Relaxed structures from a DFT study of Cu substituting for Ni at the Σ5 (310)[001] symmetric tilt grain boundary in CsCl-type NiAl

They can include metastable forms and reference structures, such as a clean host or a free molecule. Learned potentials proposed many of the starting structures, and made any amorphous part.

A periodic cell (Al84CuNi83), relaxed in r2SCAN with the first 24 atoms held:
168
Lattice="8.5913 0 0 0 9.056 0 0 0 26.1439" pbc="T T T"
Ni 0 1.01 0
Ni 2.864 1.01 0
Ni 5.728 1.01 0
Al 1.432 5.395 0
Al 4.296 5.395 0
Al 7.159 5.395 0
Ni 0 7.196 1.179
Ni 2.864 7.196 1.179
Ni 5.728 7.196 1.179
Al 1.432 2.71 1.275
Al 4.296 2.71 1.275
Al 7.159 2.71 1.275
Al 1.432 0.002 1.853
Al 4.296 0.002 1.853
Al 7.159 0.002 1.853
Al 1.432 0.002 24.291
Al 4.296 0.002 24.291
Al 7.159 0.002 24.291
Al 1.432 2.71 24.869
Al 4.296 2.71 24.869
Al 7.159 2.71 24.869
Ni 0 7.196 24.965
Ni 2.864 7.196 24.965
Ni 5.728 7.196 24.965
Ni 0 4.569 2.008
Ni 2.864 4.569 2.008
Ni 5.728 4.569 2.008
Al 1.432 6.338 2.911
Al 4.296 6.338 2.912
Al 7.16 6.338 2.912
Ni 0 1.765 2.967
Ni 2.865 1.765 2.967
Ni 5.726 1.765 2.967
Ni 0.001 8.17 3.737
Ni 2.866 8.169 3.735
Ni 5.728 8.169 3.735
Al 4.296 3.616 3.85
Al 1.432 3.616 3.85
Al 7.161 3.616 3.851
Al 1.434 0.886 4.734
Al 4.296 0.884 4.737
Al 7.159 0.885 4.734
Ni 0.002 5.434 4.723
Ni 2.864 5.435 4.723
Ni 5.73 5.435 4.723
Al 1.435 7.257 5.585
Al 4.297 7.26 5.586
Al 7.16 7.257 5.585
Ni 0.002 2.686 5.678
Ni 2.865 2.688 5.675
Ni 5.729 2.688 5.675
Al 1.432 4.517 6.532
Al 4.298 4.521 6.525
Al 7.163 4.517 6.532
Ni 0.002 9.038 6.518
Ni 2.861 9.044 6.532
Ni 5.733 9.044 6.532
Ni 0.002 6.349 7.388
Ni 2.865 6.347 7.388
Ni 5.73 6.347 7.388
Al 1.431 1.772 7.48
Al 4.298 1.773 7.477
Al 7.164 1.772 7.48
Ni 0.002 3.601 8.344
Ni 2.876 3.606 8.331
Ni 5.719 3.606 8.331
Al 1.432 8.153 8.331
Al 4.298 8.152 8.326
Al 7.165 8.154 8.331
Al 1.435 5.42 9.214
Al 4.298 5.413 9.216
Al 7.161 5.42 9.214
Ni 2.869 0.868 9.336
Ni 5.726 0.868 9.336
Ni 0.002 0.871 9.361
Al 1.454 2.713 10.127
Al 7.143 2.713 10.128
Ni 0.004 7.27 10.107
Ni 2.878 7.254 10.09
Ni 5.721 7.254 10.09
Al 4.299 2.697 10.161
Ni 0.004 4.468 11.05
Ni 2.868 4.463 11.069
Ni 5.731 4.463 11.069
Al 1.464 9.001 11.189
Al 4.299 9.039 11.215
Al 7.133 9.001 11.189
Al 1.44 6.325 11.798
Al 4.3 6.33 11.799
Al 7.16 6.325 11.798
Cu 0.003 1.831 11.931
Ni 2.848 1.842 11.894
Ni 5.749 1.841 11.894
Al 1.45 3.691 13.097
Al 4.3 3.651 13.076
Al 7.151 3.691 13.096
Ni 0.004 8.033 13.055
Ni 2.868 8.044 13.071
Ni 5.732 8.044 13.071
Ni 0.004 1.886 14.278
Ni 2.865 1.869 14.256
Ni 5.735 1.869 14.256
Al 1.44 6.352 14.349
Al 4.301 6.353 14.349
Al 7.161 6.352 14.349
Al 1.434 0.002 14.921
Al 4.3 0.005 14.924
Al 7.166 0.002 14.922
Ni 0.004 4.493 15.092
Ni 2.876 4.494 15.093
Ni 5.724 4.494 15.093
Al 1.441 2.724 15.999
Al 4.3 2.717 15.993
Al 7.159 2.724 15.999
Ni 0.004 7.287 16.041
Ni 2.868 7.295 16.041
Ni 5.732 7.295 16.042
Ni 0.004 0.884 16.808
Ni 2.867 0.882 16.81
Ni 5.732 0.883 16.811
Al 1.437 5.441 16.93
Al 4.299 5.444 16.932
Al 7.162 5.441 16.93
Ni 0.003 3.621 17.805
Ni 2.869 3.621 17.805
Ni 5.729 3.621 17.805
Al 1.434 8.167 17.812
Al 4.299 8.167 17.814
Al 7.164 8.167 17.812
Al 1.435 1.791 18.664
Al 4.298 1.791 18.663
Al 7.162 1.791 18.664
Ni 0.003 6.361 18.757
Ni 2.866 6.363 18.757
Ni 5.731 6.363 18.756
Ni 0.003 0.003 19.611
Ni 2.866 0.003 19.61
Ni 5.73 0.003 19.61
Al 1.435 4.532 19.612
Al 4.298 4.533 19.613
Al 7.161 4.532 19.612
Ni 0.002 2.701 20.465
Ni 2.866 2.701 20.466
Ni 5.729 2.701 20.466
Al 1.433 7.271 20.558
Al 4.297 7.271 20.558
Al 7.161 7.271 20.558
Al 1.433 0.895 21.407
Al 4.297 0.895 21.406
Al 7.161 0.895 21.407
Ni 0.001 5.444 21.42
Ni 2.865 5.444 21.421
Ni 5.729 5.444 21.421
Al 1.433 3.623 22.293
Al 4.297 3.623 22.293
Al 7.16 3.623 22.293
Ni 0.001 8.177 22.409
Ni 2.865 8.177 22.409
Ni 5.728 8.177 22.409
Ni 0 1.77 23.176
Ni 2.864 1.77 23.175
Ni 5.728 1.77 23.175
Al 1.432 6.343 23.231
Al 4.296 6.343 23.231
Al 7.16 6.343 23.231
Ni 0 4.572 24.136
Ni 2.864 4.572 24.136
Ni 5.728 4.572 24.136

A periodic cell (Al84CuNi83), relaxed in r2SCAN with the first 24 atoms held:
168
Lattice="8.5913 0 0 0 9.056 0 0 0 26.1439" pbc="T T T"
Ni 0 1.01 0
Ni 2.864 1.01 0
Ni 5.728 1.01 0
Al 1.432 5.395 0
Al 4.296 5.395 0
Al 7.159 5.395 0
Ni 0 7.196 1.179
Ni 2.864 7.196 1.179
Ni 5.728 7.196 1.179
Al 1.432 2.71 1.275
Al 4.296 2.71 1.275
Al 7.159 2.71 1.275
Al 1.432 0.002 1.853
Al 4.296 0.002 1.853
Al 7.159 0.002 1.853
Al 1.432 0.002 24.291
Al 4.296 0.002 24.291
Al 7.159 0.002 24.291
Al 1.432 2.71 24.869
Al 4.296 2.71 24.869
Al 7.159 2.71 24.869
Ni 0 7.196 24.965
Ni 2.864 7.196 24.965
Ni 5.728 7.196 24.965
Ni 0 4.571 2.006
Ni 2.864 4.571 2.007
Ni 5.728 4.571 2.007
Al 1.432 6.34 2.913
Al 4.296 6.34 2.912
Al 7.16 6.34 2.913
Ni 0 1.767 2.965
Ni 2.864 1.767 2.965
Ni 5.728 1.767 2.966
Ni 0.001 8.172 3.735
Ni 2.865 8.173 3.735
Ni 5.729 8.173 3.735
Al 1.432 3.621 3.848
Al 4.296 3.621 3.848
Al 7.161 3.621 3.848
Al 1.432 0.89 4.734
Al 4.296 0.89 4.733
Al 7.161 0.89 4.734
Ni 0.002 5.44 4.726
Ni 2.865 5.439 4.724
Ni 5.729 5.439 4.724
Al 1.433 7.264 5.587
Al 4.297 7.264 5.586
Al 7.161 7.264 5.587
Ni 0.002 2.696 5.672
Ni 2.865 2.696 5.671
Ni 5.73 2.696 5.671
Al 1.434 4.523 6.533
Al 4.297 4.524 6.532
Al 7.161 4.523 6.533
Ni 0.002 9.053 6.531
Ni 2.865 9.052 6.527
Ni 5.729 9.052 6.527
Ni 0.002 6.352 7.394
Ni 2.866 6.352 7.389
Ni 5.729 6.352 7.389
Al 1.434 1.786 7.473
Al 4.298 1.788 7.467
Al 7.161 1.786 7.473
Ni 0.002 3.609 8.345
Ni 2.865 3.607 8.343
Ni 5.73 3.607 8.343
Al 1.437 8.159 8.325
Al 4.298 8.158 8.322
Al 7.16 8.159 8.325
Al 1.438 5.426 9.217
Al 4.298 5.425 9.216
Al 7.159 5.426 9.217
Ni 0.002 0.882 9.316
Ni 2.878 0.885 9.313
Ni 5.718 0.885 9.313
Ni 0.003 7.271 10.095
Ni 2.877 7.279 10.095
Ni 5.722 7.279 10.095
Al 1.433 2.709 10.157
Al 4.298 2.704 10.155
Al 7.164 2.709 10.157
Ni 0.004 4.487 11.07
Ni 2.873 4.468 11.059
Ni 5.726 4.468 11.059
Al 1.458 9.054 11.15
Al 7.139 9.054 11.15
Al 4.299 9.045 11.215
Al 1.454 6.334 11.792
Al 4.3 6.339 11.8
Al 7.146 6.334 11.792
Ni 0.003 1.83 11.89
Ni 2.866 1.846 11.894
Ni 5.731 1.847 11.894
Al 1.436 3.647 13.074
Al 7.164 3.647 13.074
Al 4.3 3.653 13.074
Ni 2.847 8.044 13.073
Ni 5.753 8.043 13.073
Cu 0.003 8.171 13.073
Ni 0.004 1.827 14.258
Ni 2.868 1.843 14.254
Ni 5.733 1.844 14.254
Al 4.301 6.338 14.347
Al 1.454 6.332 14.355
Al 7.147 6.333 14.355
Al 4.3 9.043 14.934
Al 1.46 9.052 14.998
Al 7.14 9.052 14.999
Ni 0.004 4.485 15.077
Ni 2.874 4.466 15.087
Ni 5.727 4.466 15.088
Al 1.434 2.707 15.99
Al 4.3 2.703 15.991
Al 7.166 2.707 15.99
Ni 0.005 7.268 16.054
Ni 2.877 7.275 16.054
Ni 5.723 7.276 16.054
Ni 0.004 0.88 16.832
Ni 2.88 0.883 16.835
Ni 5.719 0.883 16.835
Al 1.439 5.424 16.93
Al 4.299 5.423 16.931
Al 7.16 5.424 16.93
Ni 0.003 3.608 17.801
Ni 2.867 3.606 17.804
Ni 5.731 3.606 17.804
Al 1.438 8.156 17.822
Al 4.299 8.156 17.825
Al 7.161 8.156 17.822
Al 1.435 1.785 18.673
Al 4.298 1.787 18.68
Al 7.162 1.785 18.673
Ni 2.867 6.349 18.757
Ni 5.73 6.349 18.758
Ni 0.003 6.35 18.753
Al 1.435 4.522 19.613
Al 4.298 4.522 19.613
Al 7.162 4.522 19.613
Ni 0.003 9.052 19.615
Ni 2.866 9.051 19.619
Ni 5.73 9.051 19.619
Ni 0.002 2.696 20.472
Ni 2.865 2.696 20.474
Ni 5.731 2.696 20.474
Al 1.433 7.263 20.558
Al 4.297 7.262 20.56
Al 7.162 7.263 20.558
Al 1.432 0.89 21.412
Al 4.297 0.89 21.412
Al 7.162 0.89 21.411
Ni 0.001 5.439 21.418
Ni 2.865 5.438 21.421
Ni 5.729 5.438 21.421
Al 1.433 3.621 22.296
Al 4.297 3.62 22.296
Al 7.161 3.621 22.296
Ni 0.001 8.173 22.409
Ni 2.865 8.173 22.409
Ni 5.729 8.172 22.409
Ni 0 1.768 23.178
Ni 2.864 1.768 23.178
Ni 5.728 1.768 23.177
Al 1.432 6.34 23.231
Al 4.296 6.34 23.232
Al 7.16 6.34 23.231
Ni 0 4.571 24.139
Ni 2.864 4.571 24.138
Ni 5.728 4.571 24.137

A periodic cell (Al84CuNi83), relaxed in r2SCAN with the first 24 atoms held:
168
Lattice="8.5913 0 0 0 9.056 0 0 0 26.1439" pbc="T T T"
Ni 0 1.01 0
Ni 2.864 1.01 0
Ni 5.728 1.01 0
Al 1.432 5.395 0
Al 4.296 5.395 0
Al 7.159 5.395 0
Ni 0 7.196 1.179
Ni 2.864 7.196 1.179
Ni 5.728 7.196 1.179
Al 1.432 2.71 1.275
Al 4.296 2.71 1.275
Al 7.159 2.71 1.275
Al 1.432 0.002 1.853
Al 4.296 0.002 1.853
Al 7.159 0.002 1.853
Al 1.432 0.002 24.291
Al 4.296 0.002 24.291
Al 7.159 0.002 24.291
Al 1.432 2.71 24.869
Al 4.296 2.71 24.869
Al 7.159 2.71 24.869
Ni 0 7.196 24.965
Ni 2.864 7.196 24.965
Ni 5.728 7.196 24.965
Ni 0 4.571 2.008
Ni 2.864 4.571 2.009
Ni 5.728 4.571 2.009
Al 1.432 6.341 2.914
Al 4.296 6.342 2.914
Al 7.16 6.341 2.914
Ni 0 1.77 2.967
Ni 2.864 1.769 2.966
Ni 5.727 1.769 2.966
Ni 0.001 8.175 3.735
Ni 2.865 8.176 3.735
Ni 5.729 8.176 3.735
Al 1.433 3.623 3.851
Al 4.296 3.622 3.852
Al 7.16 3.623 3.851
Al 1.432 0.893 4.736
Al 4.296 0.895 4.736
Al 7.16 0.893 4.736
Ni 0.002 5.442 4.726
Ni 2.865 5.442 4.725
Ni 5.729 5.443 4.725
Al 1.432 7.27 5.587
Al 4.297 7.272 5.582
Al 7.162 7.27 5.587
Ni 0.002 2.698 5.675
Ni 2.864 2.699 5.678
Ni 5.731 2.699 5.678
Ni 0.002 0.003 6.533
Ni 2.865 0.004 6.53
Ni 5.73 0.004 6.53
Al 1.432 4.528 6.537
Al 4.298 4.528 6.536
Al 7.163 4.528 6.537
Ni 0.002 6.362 7.395
Ni 2.87 6.365 7.382
Ni 5.725 6.365 7.383
Al 1.434 1.792 7.481
Al 4.298 1.794 7.481
Al 7.161 1.792 7.481
Al 1.435 8.171 8.331
Al 4.298 8.165 8.322
Al 7.162 8.171 8.331
Ni 0.002 3.619 8.364
Ni 2.865 3.621 8.352
Ni 5.73 3.621 8.351
Al 4.298 5.437 9.221
Al 1.446 5.455 9.205
Al 7.15 5.455 9.205
Ni 0.003 0.887 9.337
Ni 2.879 0.874 9.333
Ni 5.716 0.874 9.333
Al 1.458 2.69 10.147
Al 7.139 2.689 10.146
Ni 0.004 7.309 10.111
Ni 2.876 7.293 10.098
Ni 5.723 7.294 10.097
Al 4.299 2.721 10.163
Cu 0.002 4.462 11.105
Ni 2.859 4.49 11.07
Ni 5.741 4.489 11.071
Al 1.438 0.01 11.223
Al 4.298 0 11.225
Al 7.16 0.01 11.223
Al 4.3 6.349 11.803
Al 1.461 6.381 11.802
Al 7.138 6.382 11.802
Ni 0.003 1.879 11.896
Ni 2.872 1.864 11.901
Ni 5.724 1.863 11.901
Al 1.465 3.637 13.119
Al 7.135 3.637 13.119
Al 4.3 3.66 13.081
Ni 0.004 8.035 13.072
Ni 2.876 8.054 13.086
Ni 5.724 8.055 13.086
Ni 0.005 1.839 14.255
Ni 2.879 1.837 14.264
Ni 5.721 1.837 14.264
Al 1.437 6.327 14.346
Al 7.165 6.327 14.346
Al 4.301 6.335 14.352
Al 1.435 9.037 14.936
Al 7.164 9.037 14.937
Al 4.3 9.033 14.951
Ni 0.004 4.469 15.087
Ni 2.876 4.473 15.101
Ni 5.724 4.472 15.101
Al 1.438 2.698 15.994
Al 4.3 2.698 16.002
Al 7.162 2.698 15.994
Ni 0.004 7.269 16.044
Ni 2.864 7.267 16.048
Ni 5.736 7.268 16.048
Ni 0.004 0.868 16.814
Ni 2.866 0.865 16.821
Ni 5.732 0.866 16.821
Al 1.434 5.421 16.932
Al 4.299 5.424 16.937
Al 7.165 5.421 16.932
Ni 0.003 3.603 17.802
Ni 2.866 3.604 17.807
Ni 5.732 3.604 17.807
Al 4.299 8.15 17.816
Al 1.433 8.151 17.816
Al 7.165 8.151 17.816
Al 1.434 1.778 18.667
Al 4.298 1.778 18.669
Al 7.163 1.778 18.667
Ni 0.003 6.348 18.758
Ni 2.865 6.348 18.759
Ni 5.731 6.348 18.759
Al 1.433 4.519 19.613
Al 4.298 4.52 19.614
Al 7.163 4.519 19.613
Ni 0.002 9.047 19.614
Ni 2.865 9.047 19.612
Ni 5.73 9.047 19.612
Ni 0.002 2.691 20.468
Ni 2.865 2.691 20.468
Ni 5.73 2.691 20.468
Al 1.433 7.261 20.559
Al 4.297 7.261 20.559
Al 7.162 7.261 20.559
Al 1.433 0.887 21.409
Al 4.297 0.887 21.408
Al 7.161 0.887 21.409
Ni 0.001 5.436 21.421
Ni 2.865 5.436 21.421
Ni 5.729 5.436 21.421
Al 1.433 3.618 22.294
Al 4.297 3.618 22.294
Al 7.161 3.618 22.294
Ni 0.001 8.171 22.41
Ni 2.865 8.171 22.409
Ni 5.728 8.171 22.409
Ni 0 1.767 23.176
Ni 2.864 1.767 23.176
Ni 5.728 1.767 23.175
Al 1.432 6.338 23.232
Al 4.296 6.339 23.232
Al 7.16 6.338 23.232
Ni 0 4.57 24.136
Ni 2.864 4.57 24.136
Ni 5.728 4.57 24.136

A periodic cell (Al84CuNi83), relaxed in r2SCAN with the first 24 atoms held:
168
Lattice="8.5913 0 0 0 9.056 0 0 0 26.1439" pbc="T T T"
Ni 0 1.01 0
Ni 2.864 1.01 0
Ni 5.728 1.01 0
Al 1.432 5.395 0
Al 4.296 5.395 0
Al 7.159 5.395 0
Ni 0 7.196 1.179
Ni 2.864 7.196 1.179
Ni 5.728 7.196 1.179
Al 1.432 2.71 1.275
Al 4.296 2.71 1.275
Al 7.159 2.71 1.275
Al 1.432 0.002 1.853
Al 4.296 0.002 1.853
Al 7.159 0.002 1.853
Al 1.432 0.002 24.291
Al 4.296 0.002 24.291
Al 7.159 0.002 24.291
Al 1.432 2.71 24.869
Al 4.296 2.71 24.869
Al 7.159 2.71 24.869
Ni 0 7.196 24.965
Ni 2.864 7.196 24.965
Ni 5.728 7.196 24.965
Ni 0 4.57 2.011
Ni 2.864 4.57 2.008
Ni 5.728 4.57 2.009
Al 1.432 6.34 2.913
Al 4.296 6.34 2.914
Al 7.16 6.34 2.913
Ni 0 1.768 2.964
Ni 2.862 1.769 2.965
Ni 5.729 1.769 2.965
Ni 0.001 8.173 3.736
Ni 2.864 8.173 3.735
Ni 5.73 8.173 3.735
Al 1.432 3.619 3.852
Al 4.296 3.621 3.851
Al 7.161 3.619 3.852
Al 1.431 0.891 4.735
Al 4.296 0.894 4.726
Al 7.162 0.891 4.735
Ni 0.001 5.438 4.726
Ni 2.863 5.438 4.726
Ni 5.731 5.438 4.726
Al 1.433 7.264 5.588
Al 4.297 7.262 5.584
Al 7.161 7.264 5.588
Ni 0.002 2.694 5.681
Ni 2.865 2.694 5.677
Ni 5.729 2.694 5.677
Ni 0.002 -0.001 6.531
Ni 2.876 0.002 6.515
Ni 5.718 0.002 6.515
Al 1.434 4.524 6.536
Al 4.297 4.524 6.534
Al 7.161 4.525 6.536
Ni 0.002 6.354 7.399
Ni 2.869 6.356 7.392
Ni 5.725 6.356 7.392
Al 1.434 1.785 7.483
Al 4.298 1.781 7.481
Al 7.161 1.785 7.483
Ni 2.87 3.603 8.343
Ni 5.725 3.603 8.343
Al 1.458 8.174 8.305
Al 4.298 8.164 8.332
Al 7.138 8.174 8.304
Ni 0.002 3.614 8.351
Al 1.451 5.415 9.216
Al 4.298 5.434 9.219
Al 7.146 5.415 9.216
Ni 0.002 0.878 9.341
Ni 2.868 0.878 9.343
Ni 5.728 0.878 9.343
Cu 0.004 7.324 10.093
Ni 2.868 7.29 10.109
Ni 5.731 7.29 10.109
Al 1.437 2.71 10.16
Al 4.299 2.715 10.152
Al 7.159 2.71 10.16
Ni 0.003 4.471 11.073
Ni 2.872 4.485 11.063
Ni 5.726 4.485 11.063
Al 4.299 0.001 11.229
Al 1.457 0.023 11.255
Al 7.14 0.023 11.255
Al 1.447 6.331 11.816
Al 4.299 6.346 11.801
Al 7.151 6.331 11.816
Ni 0.003 1.866 11.899
Ni 2.881 1.88 11.899
Ni 5.716 1.88 11.899
Al 1.436 3.655 13.082
Al 4.3 3.666 13.083
Al 7.164 3.655 13.082
Ni 0.004 8.039 13.085
Ni 2.872 8.037 13.083
Ni 5.727 8.037 13.083
Ni 0.004 1.846 14.258
Ni 2.869 1.847 14.258
Ni 5.731 1.847 14.258
Al 1.436 6.337 14.359
Al 4.301 6.336 14.354
Al 7.165 6.337 14.359
Al 1.438 9.044 14.939
Al 4.3 9.043 14.938
Al 7.162 9.044 14.94
Ni 0.004 4.476 15.095
Ni 2.867 4.476 15.09
Ni 5.733 4.476 15.09
Al 1.437 2.704 15.992
Al 4.3 2.705 15.992
Al 7.163 2.704 15.992
Ni 0.004 7.281 16.046
Ni 2.87 7.277 16.051
Ni 5.73 7.277 16.051
Ni 0.004 0.874 16.819
Ni 2.868 0.874 16.818
Ni 5.731 0.874 16.818
Al 1.436 5.427 16.933
Al 4.299 5.426 16.932
Al 7.163 5.427 16.933
Ni 0.003 3.607 17.803
Ni 2.867 3.607 17.803
Ni 5.731 3.607 17.803
Al 1.435 8.157 17.817
Al 4.299 8.157 17.819
Al 7.163 8.157 17.817
Al 1.435 1.782 18.668
Al 4.298 1.782 18.668
Al 7.162 1.782 18.667
Ni 0.003 6.352 18.757
Ni 2.866 6.351 18.759
Ni 5.73 6.351 18.759
Al 1.434 4.523 19.612
Al 4.298 4.522 19.612
Al 7.162 4.523 19.612
Ni 0.002 9.051 19.614
Ni 2.865 9.051 19.614
Ni 5.73 9.051 19.614
Ni 0.002 2.694 20.468
Ni 2.866 2.694 20.468
Ni 5.73 2.694 20.468
Al 1.433 7.263 20.559
Al 4.297 7.264 20.559
Al 7.161 7.263 20.559
Al 1.433 0.889 21.409
Al 4.297 0.889 21.409
Al 7.161 0.889 21.409
Ni 0.001 5.438 21.422
Ni 2.865 5.438 21.42
Ni 5.729 5.438 21.42
Al 1.433 3.619 22.294
Al 4.297 3.619 22.294
Al 7.161 3.619 22.294
Ni 0.001 8.173 22.409
Ni 2.865 8.173 22.409
Ni 5.728 8.173 22.409
Ni 0 1.768 23.177
Ni 2.864 1.768 23.176
Ni 5.728 1.768 23.176
Al 1.432 6.34 23.232
Al 4.296 6.34 23.231
Al 7.16 6.34 23.231
Ni 0 4.571 24.137
Ni 2.864 4.571 24.136
Ni 5.728 4.571 24.136

A slab (Al84CuNi83, net moment 0.6 μB), relaxed in r2SCAN with the first 24 atoms held:
168
Lattice="8.5913 0 0 0 9.056 0 0 0 38.56" pbc="T T F"
Al 1.433 8.987 15.665
Al 4.297 8.987 15.665
Al 7.16 8.987 15.665
Al 1.433 2.622 16.239
Al 4.297 2.622 16.239
Al 7.16 2.622 16.239
Ni 0.001 7.125 16.329
Ni 2.865 7.125 16.329
Ni 5.728 7.125 16.329
Ni 0.001 0.925 17.533
Ni 2.865 0.925 17.533
Ni 5.728 0.925 17.533
Al 1.433 5.325 17.505
Al 4.297 5.325 17.505
Al 7.16 5.325 17.505
Ni 0.001 7.131 18.692
Ni 2.865 7.131 18.692
Ni 5.728 7.131 18.692
Al 1.433 2.632 18.786
Al 4.297 2.632 18.786
Al 7.16 2.632 18.786
Al 1.433 8.985 19.389
Al 4.297 8.985 19.389
Al 7.16 8.985 19.389
Al 1.434 8.825 6.5
Al 4.298 8.825 6.5
Al 7.162 8.825 6.5
Ni 0.001 4.575 6.643
Ni 2.865 4.574 6.643
Ni 5.729 4.574 6.643
Al 1.434 2.725 7.249
Al 4.297 2.725 7.248
Al 7.161 2.725 7.249
Ni 0.002 7.136 7.399
Ni 2.866 7.136 7.399
Ni 5.73 7.136 7.399
Ni 0.002 0.878 8.125
Ni 2.866 0.877 8.125
Ni 5.729 0.878 8.125
Al 1.434 5.374 8.339
Al 4.297 5.374 8.339
Al 7.161 5.374 8.339
Ni 0.002 3.506 9.209
Ni 2.866 3.506 9.209
Ni 5.729 3.506 9.209
Al 1.434 8.079 9.167
Al 4.298 8.079 9.167
Al 7.162 8.079 9.167
Al 1.434 1.692 10.019
Al 4.298 1.692 10.019
Al 7.162 1.692 10.019
Ni 0.002 6.284 10.15
Ni 2.865 6.284 10.15
Ni 5.729 6.283 10.15
Al 1.434 4.437 10.986
Al 4.298 4.437 10.986
Al 7.161 4.437 10.986
Ni 0.002 8.957 10.995
Ni 2.866 8.957 10.995
Ni 5.729 8.957 10.995
Ni 0.002 2.599 11.845
Ni 2.866 2.599 11.845
Ni 5.73 2.599 11.845
Al 1.433 7.18 11.937
Al 4.297 7.18 11.937
Al 7.161 7.18 11.937
Al 1.433 0.805 12.777
Al 4.297 0.805 12.777
Al 7.161 0.805 12.777
Ni 0.002 5.354 12.795
Ni 2.865 5.354 12.795
Ni 5.729 5.354 12.795
Al 1.434 3.539 13.664
Al 4.297 3.539 13.663
Al 7.161 3.539 13.663
Ni 0.002 8.096 13.777
Ni 2.866 8.096 13.777
Ni 5.729 8.096 13.777
Ni 0.001 1.693 14.533
Ni 2.865 1.693 14.533
Ni 5.729 1.693 14.532
Al 1.433 6.258 14.605
Al 4.297 6.258 14.604
Al 7.161 6.258 14.605
Ni 0.001 4.486 15.504
Ni 2.865 4.486 15.504
Ni 5.729 4.486 15.504
Ni 0.002 4.507 19.498
Ni 2.865 4.507 19.499
Ni 5.729 4.507 19.498
Al 1.433 6.271 20.427
Al 4.297 6.271 20.428
Al 7.161 6.271 20.427
Ni 0.001 1.698 20.489
Ni 2.865 1.698 20.488
Ni 5.728 1.698 20.489
Al 1.433 3.563 21.345
Al 4.298 3.563 21.345
Al 7.161 3.564 21.345
Ni 0.002 8.091 21.277
Ni 2.865 8.091 21.275
Ni 5.729 8.091 21.277
Ni 0.003 5.373 22.234
Ni 2.866 5.372 22.233
Ni 5.729 5.373 22.234
Al 1.435 0.814 22.256
Al 4.296 0.814 22.256
Al 7.161 0.814 22.255
Ni 0.002 2.646 23.148
Ni 2.866 2.647 23.148
Ni 5.73 2.646 23.148
Al 1.436 7.182 23.133
Al 4.296 7.182 23.133
Al 7.162 7.18 23.133
Al 1.434 4.466 24.048
Al 4.298 4.466 24.048
Al 7.162 4.466 24.047
Ni 0.002 8.974 24.061
Ni 2.866 8.978 24.072
Ni 5.731 8.975 24.061
Al 1.433 1.746 24.943
Al 4.3 1.746 24.943
Al 7.162 1.745 24.945
Ni 0.004 6.265 24.965
Ni 2.867 6.263 24.966
Ni 5.729 6.265 24.965
Ni 0.002 3.56 25.849
Ni 2.867 3.561 25.848
Ni 5.732 3.56 25.849
Al 1.435 8.069 25.865
Al 4.299 8.069 25.865
Al 7.163 8.071 25.865
Ni 0.003 0.86 26.742
Ni 2.867 0.86 26.737
Ni 5.731 0.86 26.742
Al 1.437 5.348 26.805
Al 4.297 5.348 26.805
Al 7.163 5.349 26.799
Al 1.433 2.683 27.66
Al 4.302 2.683 27.66
Al 7.163 2.68 27.668
Ni 0.004 7.142 27.668
Ni 2.867 7.142 27.673
Ni 5.731 7.142 27.668
Al 1.434 8.983 28.518
Al 4.301 8.983 28.518
Al 7.163 8.989 28.521
Ni -0.001 4.473 28.683
Ni 2.868 4.462 28.703
Ni 5.736 4.472 28.683
Ni 0.011 1.728 29.392
Ni 2.867 1.723 29.356
Ni 5.724 1.728 29.392
Al 1.438 6.295 29.584
Al 4.297 6.295 29.584
Al 7.163 6.293 29.578
Ni -0.001 8.137 30.233
Ni 5.735 8.136 30.233
Ni 2.868 8.153 30.24
Al 1.427 3.496 30.444
Al 4.307 3.496 30.444
Al 7.163 3.5 30.453
Al 1.428 0.728 31.287
Al 4.307 0.727 31.287
Al 7.163 0.73 31.291
Ni 0.007 2.47 32.05
Ni 5.727 2.47 32.051
Cu 2.869 2.51 32.186
